Relaxed structures: AgMg(110) on SrF2(111) (fluorite structure)

The metal film is strained to fit the substrate, and the learned potential PET-MAD placed it. DFT then relaxed the substrate's upper half and the film's two nearest planes, with the rest of the film rigid.

The interface (32 Ag, 48 F, 32 Mg and 24 Sr atoms), relaxed in r2SCAN+rVV10:
136
Lattice="8.1506 7.0586 0 -8.1506 7.0586 0 0 0 29.176" pbc="T T F"
F 0.007 2.352 5.5
F -6.106 5.881 5.5
F -2.031 5.881 5.5
F 2.044 5.881 5.5
F 6.12 5.881 5.5
F -4.069 9.411 5.5
F 0.007 9.411 5.5
F 4.082 9.411 5.5
Sr -4.071 4.706 6.324
Sr 0.004 4.706 6.324
Sr 4.08 4.706 6.324
Sr -6.109 8.235 6.324
Sr -2.033 8.235 6.324
Sr 2.042 8.235 6.324
Sr 6.117 8.235 6.324
Sr 0.004 11.764 6.324
F -2.032 3.53 7.173
F 2.043 3.53 7.173
F -8.145 7.059 7.173
F -4.07 7.059 7.173
F 0.005 7.059 7.173
F 4.081 7.059 7.173
F -2.032 10.589 7.173
F 2.043 10.589 7.173
F -4.074 4.705 8.812
F 0.002 4.705 8.812
F 4.077 4.705 8.812
F -6.111 8.234 8.812
F -2.036 8.234 8.812
F 2.039 8.234 8.812
F 6.114 8.234 8.812
F 0.002 11.764 8.812
Sr 0 0 9.662
Sr -2.038 3.529 9.662
Sr 2.038 3.529 9.662
Sr -4.075 7.059 9.662
Sr 0 7.059 9.662
Sr 4.075 7.059 9.662
Sr -2.038 10.588 9.662
Sr 2.038 10.588 9.662
F 0.016 2.357 10.497
F -6.084 5.893 10.529
F 2.001 5.903 10.536
F 6.085 5.874 10.539
F 0.005 9.432 10.507
F 4.089 9.389 10.48
F -2.02 5.914 10.564
F -4.097 9.378 10.589
F -1.987 3.605 12.109
F 2.171 10.643 12.143
F 0.006 14.088 12.096
F 2.054 3.627 12.193
F 3.956 7.009 12.172
F -0.005 7.108 12.222
F -2.158 10.58 12.19
F -3.979 6.986 12.322
Sr 4.156 9.352 12.911
Sr 0.009 9.552 12.916
Sr 0.012 2.28 12.966
Sr -6.152 5.904 13.025
Sr 1.95 5.938 13.025
Sr 6.076 5.89 13.023
Sr -1.981 5.868 13.123
Sr -4.123 9.433 13.137
F 6.128 8.213 13.495
F -0.035 11.815 13.527
F -6.118 8.217 13.6
F 0.008 4.557 14.01
F -1.804 8.316 14.05
F 2.029 8.617 14.008
F 3.832 4.824 14.128
F -3.503 4.212 14.283
Mg 1.963 9.197 15.945
Mg 0.046 4.247 16.016
Mg -1.214 8.428 15.984
Mg -3.162 3.611 16.142
Mg 3.276 5.088 16.102
Ag -0.065 11.058 16.53
Ag -1.153 1.695 16.634
Ag -5.496 4.961 16.626
Mg -7.264 6.96 16.588
Mg -4.192 7.527 16.624
Ag 2.094 2.504 16.679
Mg 6.18 5.942 16.742
Ag 1.013 6.725 16.698
Ag 4.178 7.771 16.651
Ag -3.043 10.261 16.793
Ag -1.918 5.983 16.854
Ag 0.437 8.976 18.518
Ag 3.464 9.912 18.471
Ag -1.56 3.786 18.701
Ag 1.559 4.637 18.687
Ag 4.509 5.474 18.913
Ag -2.524 8.126 18.877
Mg 0.463 2.038 18.958
Mg -3.67 5.457 18.968
Ag -5.701 7.257 18.998
Mg 2.532 7.313 18.98
Mg 5.55 8.211 19.032
Mg -4.61 9.875 19.036
Mg -1.525 10.799 19.025
Mg 1.437 11.623 19.025
Ag -0.525 13.495 19.036
Mg -0.475 6.373 19.096
Ag -1.06 1.551 21.343
Ag 1.996 2.434 21.343
Mg -3.098 3.316 21.343
Mg -0.041 4.198 21.343
Ag -5.135 5.08 21.343
Mg 3.015 5.081 21.343
Ag -2.079 5.963 21.343
Mg 6.072 5.963 21.343
Mg -7.173 6.845 21.343
Ag 0.978 6.845 21.343
Mg -4.117 7.727 21.343
Ag 4.034 7.727 21.343
Mg -1.06 8.61 21.343
Mg 1.996 9.492 21.343
Ag -3.098 10.374 21.343
Ag -0.041 11.257 21.343
Mg 0.468 1.992 23.668
Ag -1.569 3.757 23.668
Ag 1.487 4.639 23.668
Mg -3.607 5.522 23.668
Ag 4.543 5.522 23.668
Mg -0.551 6.404 23.668
Ag -5.645 7.286 23.668
Mg 2.506 7.286 23.668
Ag -2.588 8.169 23.668
Mg 5.562 8.169 23.668
Ag 0.468 9.051 23.668
Mg -4.626 9.933 23.668
Ag 3.525 9.933 23.668
Mg -1.57 10.816 23.668
Mg 1.487 11.698 23.668
Ag -0.551 13.463 23.668

The strained film alone (32 Ag and 32 Mg atoms), relaxed in r2SCAN+rVV10:
64
Lattice="8.1506 7.0586 0 -8.1506 7.0586 0 0 0 29.176" pbc="T T F"
Mg -3.099 3.309 16.446
Mg -0.037 4.167 16.427
Mg 6.09 5.921 16.446
Mg -7.168 6.861 16.439
Mg -4.116 7.686 16.449
Mg 2.006 9.442 16.449
Mg 3.002 5.113 16.456
Mg -1.058 8.625 16.474
Ag -1.075 1.539 16.748
Ag 2.024 2.439 16.739
Ag -5.174 5.043 16.739
Ag -2.054 5.951 16.747
Ag 4.094 7.743 16.741
Ag -3.142 10.352 16.732
Ag 0.015 11.251 16.741
Ag 0.932 6.824 16.755
Ag -1.57 3.76 18.912
Ag 1.482 4.64 18.898
Ag 4.554 5.522 18.903
Ag -5.647 7.286 18.907
Ag -2.595 8.167 18.9
Ag 0.48 9.052 18.936
Ag 3.519 9.927 18.909
Ag -0.55 13.463 18.888
Mg 0.47 1.993 19.008
Mg -3.612 5.522 19.006
Mg -0.557 6.406 19.033
Mg 2.512 7.276 19.002
Mg 5.566 8.169 19.033
Mg -4.627 9.936 19.028
Mg -1.568 10.812 18.991
Mg 1.488 11.702 19.036
Ag -1.06 1.551 21.343
Ag 1.996 2.434 21.343
Mg -3.098 3.316 21.343
Mg -0.041 4.198 21.343
Ag -5.135 5.08 21.343
Mg 3.015 5.081 21.343
Ag -2.079 5.963 21.343
Mg 6.072 5.963 21.343
Mg -7.173 6.845 21.343
Ag 0.978 6.845 21.343
Mg -4.117 7.727 21.343
Ag 4.034 7.727 21.343
Mg -1.06 8.61 21.343
Mg 1.996 9.492 21.343
Ag -3.098 10.374 21.343
Ag -0.041 11.257 21.343
Mg 0.468 1.992 23.668
Ag -1.569 3.757 23.668
Ag 1.487 4.639 23.668
Mg -3.607 5.522 23.668
Ag 4.543 5.522 23.668
Mg -0.551 6.404 23.668
Ag -5.645 7.286 23.668
Mg 2.506 7.286 23.668
Ag -2.588 8.169 23.668
Mg 5.562 8.169 23.668
Ag 0.468 9.051 23.668
Mg -4.626 9.933 23.668
Ag 3.525 9.933 23.668
Mg -1.57 10.816 23.668
Mg 1.487 11.698 23.668
Ag -0.551 13.463 23.668

The substrate's slab alone (48 F and 24 Sr atoms), relaxed in r2SCAN+rVV10:
72
Lattice="8.1506 7.0586 0 -8.1506 7.0586 0 0 0 29.176" pbc="T T F"
F 0.007 2.352 5.5
F -6.106 5.881 5.5
F -2.031 5.881 5.5
F 2.044 5.881 5.5
F 6.12 5.881 5.5
F -4.069 9.411 5.5
F 0.007 9.411 5.5
F 4.082 9.411 5.5
Sr -4.071 4.706 6.324
Sr 0.004 4.706 6.324
Sr 4.08 4.706 6.324
Sr -6.109 8.235 6.324
Sr -2.033 8.235 6.324
Sr 2.042 8.235 6.324
Sr 6.117 8.235 6.324
Sr 0.004 11.764 6.324
F -2.032 3.53 7.172
F 2.043 3.53 7.172
F -8.145 7.059 7.172
F -4.07 7.059 7.172
F 0.005 7.059 7.172
F 4.081 7.059 7.172
F -2.032 10.589 7.172
F 2.043 10.589 7.172
F -4.074 4.705 8.812
F 0.002 4.705 8.812
F 4.077 4.705 8.812
F -6.111 8.234 8.812
F -2.036 8.234 8.812
F 2.039 8.234 8.812
F 6.114 8.234 8.812
F 0.002 11.764 8.812
Sr 0 0 9.662
Sr -2.038 3.529 9.662
Sr 2.038 3.529 9.662
Sr -4.075 7.059 9.662
Sr 0 7.059 9.662
Sr 4.075 7.059 9.662
Sr -2.038 10.588 9.662
Sr 2.038 10.588 9.662
F 0.001 2.353 10.514
F -6.112 5.882 10.514
F -2.036 5.882 10.514
F 2.039 5.882 10.514
F 6.114 5.882 10.514
F -4.074 9.412 10.514
F 0.001 9.412 10.514
F 4.077 9.411 10.514
F -2.036 3.525 12.153
F 2.039 3.526 12.153
F -4.074 7.055 12.153
F 0.001 7.055 12.153
F 4.077 7.055 12.153
F -2.036 10.584 12.153
F 2.039 10.584 12.153
F 0.001 14.113 12.153
Sr -0.001 2.35 13.002
Sr -6.114 5.88 13.002
Sr -2.038 5.88 13.002
Sr 2.037 5.88 13.002
Sr 6.112 5.88 13.002
Sr -4.076 9.409 13.002
Sr -0.001 9.409 13.002
Sr 4.075 9.409 13.002
F -4.075 4.703 13.824
F 0 4.703 13.824
F 4.075 4.703 13.824
F -6.113 8.232 13.824
F -2.038 8.232 13.824
F 2.038 8.232 13.824
F 6.113 8.232 13.824
F 0 11.762 13.824

The strained film alone (32 Ag and 32 Mg atoms), relaxed in r2SCAN+rVV10:
64
Lattice="8.1506 7.0586 0 -8.1506 7.0586 0 0 0 29.176" pbc="T T F"
Mg -3.157 3.629 15.807
Mg -0.101 4.511 15.807
Mg 2.956 5.394 15.807
Mg 6.012 6.276 15.807
Mg -7.232 7.158 15.807
Mg -4.176 8.041 15.807
Mg -1.119 8.923 15.807
Mg 1.937 9.805 15.807
Ag -1.118 1.865 16.158
Ag 1.939 2.747 16.158
Ag -5.193 5.394 16.158
Ag -2.137 6.277 16.158
Ag 0.92 7.159 16.158
Ag 3.976 8.041 16.158
Ag -3.155 10.688 16.158
Ag -0.099 11.571 16.158
Ag -1.633 4.073 18.266
Ag 1.423 4.955 18.266
Ag 4.48 5.838 18.266
Ag 7.536 6.72 18.266
Ag -5.708 7.602 18.266
Ag -2.652 8.485 18.266
Ag 0.405 9.367 18.266
Ag 3.461 10.249 18.266
Mg 0.406 2.309 18.449
Mg 3.463 3.191 18.449
Mg -3.669 5.838 18.449
Mg -0.613 6.72 18.449
Mg 2.444 7.603 18.449
Mg 5.5 8.485 18.449
Mg -1.632 11.132 18.449
Mg 1.425 12.014 18.449
Ag -1.125 1.87 20.764
Ag 1.932 2.752 20.764
Mg -3.162 3.634 20.764
Mg -0.106 4.517 20.764
Ag -5.2 5.399 20.764
Mg 2.951 5.399 20.764
Ag -2.143 6.281 20.764
Mg 6.007 6.281 20.764
Mg -7.237 7.164 20.764
Ag 0.913 7.164 20.764
Mg -4.181 8.046 20.764
Ag 3.97 8.046 20.764
Mg -1.125 8.928 20.764
Mg 1.932 9.811 20.764
Ag -3.162 10.693 20.764
Ag -0.106 11.575 20.764
Mg 0.404 2.311 23.088
Mg 3.46 3.193 23.088
Ag -1.634 4.075 23.088
Ag 1.422 4.958 23.088
Mg -3.672 5.84 23.088
Ag 4.479 5.84 23.088
Mg -0.615 6.722 23.088
Ag 7.535 6.722 23.088
Ag -5.709 7.605 23.088
Mg 2.441 7.605 23.088
Ag -2.653 8.487 23.088
Mg 5.498 8.487 23.088
Ag 0.404 9.369 23.088
Ag 3.46 10.252 23.088
Mg -1.634 11.134 23.088
Mg 1.423 12.016 23.088
